Computed properties of Sc4Ag4AlIn3 (Imm2)

Sc4Ag4AlIn3 was modelled from ScAgGa (Imm2; itself a constructed crystal) by replacing Ga by In, then replacing 25% of the In by Al in an ordered pattern.

How was it computed?
Structure relaxed by r2SCAN in our DFT code. Relaxed separately: the hybrid HSE06 (our DFT code) and PBEsol (our DFT code).

Computing times, on virtual CPUs of a shared AMD EPYC server
Method | k-points | One run
r2SCAN (our DFT code) | 7×4×4 | 2.3 min on 1 CPU
PBEsol (our DFT code) | 7×4×4 | 81 s on 1 CPU
OFR2 (VASP) | 7×4×4 | not given
r2SCAN+SOC (our DFT code) | 7×4×4 | 3.2 min on 2 CPUs
HISS (our DFT code) | 7×4×4 | 2.3 min on 6 CPUs
HSE06 (our DFT code) | 7×4×4 | 2 min on 6 CPUs
One run is the wall time to compute the 12-atom cell from scratch, at fixed geometry with those k-points, plus any analysis of its bands, orbitals and charges, which differs between methods.

HSE06 tends to make a metal's bands too wide and its moments too large, so a GGA is often nearer to measurement. The density of states is a broadened average over interpolated bands, and can be 20% or more from the value at the Fermi level itself. The k-mesh alone can make changes of about 3% in the density of states, so its trend here is hardly resolved.

What does the calculation predict?
Property | r2SCAN | HSE06 | PBEsol
Formation energy (eV/atom) | −0.394 | −0.386 | −0.386
Volume per atom (Å³) | 20.35 | 20.58 | 19.74
Bulk modulus (GPa) | n/a | n/a | 86
Density of states within 0.4 eV of E_F (states/eV per atom) | 0.65 | 0.53 | 0.69

It has no band gap in r2SCAN, and the states at the Fermi level are mainly Sc d. It has none in HISS or HSE06 either.

What is known of its stability?
At 0 K, r2SCAN finds no imaginary vibration at the zone centre. Its r2SCAN energy of mixing from ScAgIn and ScAgAl in the P-6m2 structure is +3 meV/atom.

Where are the atoms?
The crystal is orthorhombic (Imm2). Its primitive cell in POSCAR format:
Sc4Ag4AlIn3
1.0
-2.3347 0 4.0439
-4.6764 -6.4533 -0.004
4.6764 -6.4533 0.004
Sc Al In Ag
4 1 3 4
Direct
0.9512 0.517 0.4846
0.9512 0.7654 0.733
0.9609 0.0083 0.9953
0.9609 0.2547 0.2417
0.6262 0.9662 0.2838
0.6225 0.2158 0.526
0.6217 0.4707 0.7793
0.6225 0.724 0.0342
0.2794 0.813 0.437
0.2893 0.0567 0.7005
0.3033 0.2891 0.9609
0.2893 0.5495 0.1933